Relaxed point defects in AsTi2Os3 (P-3m1)

Each is one defect in a periodic cell, named by the atoms that it adds and removes. Nearby atoms may have rearranged, and its site needn't be the most stable one. Unless it was free, the lattice is the bulk crystal's, which may come from another functional.

One interstitial H atom (As6HOs18Ti12), relaxed in r2SCAN with the lattice free:
37
Lattice="6.5461 3.729 0.136 -0.0436 7.5336 -0.1361 0.3309 -0.191 10.7071" pbc="T T T"
H 1.081 1.866 0.015
As 2.372 4.104 0.015
As 4.332 7.498 0.015
As 6.291 10.891 0.015
Os 0.273 4.85 0.982
Os 2.419 8.602 0.972
Os 4.639 4.802 1.118
Ti 0.265 2.337 1.696
Ti 2.433 6.154 1.758
Ti 4.546 9.814 1.758
Os 0.215 7.376 2.627
Os 2.423 3.59 2.763
Os 4.597 7.344 2.756
Ti 0.199 4.88 3.527
Ti 2.343 8.646 3.536
Ti 4.576 4.852 3.663
Os 0.185 2.383 4.416
Os 2.356 6.141 4.417
Os 4.519 9.887 4.417
As 2.331 3.65 5.369
As 4.497 7.402 5.369
As 6.663 11.154 5.369
Os 2.307 1.158 6.322
Os 4.475 4.917 6.321
Os 6.638 8.663 6.32
Ti 2.25 6.195 7.074
Ti 4.462 2.418 7.21
Ti 6.651 6.158 7.201
Os 2.233 3.699 7.975
Os 4.398 7.46 7.981
Os 6.616 3.681 8.111
Ti 2.227 1.204 9.042
Ti 4.448 4.99 8.979
Ti 6.562 8.65 8.979
Os 2.175 6.225 9.62
Os 4.399 2.468 9.756
Os 6.576 6.202 9.765
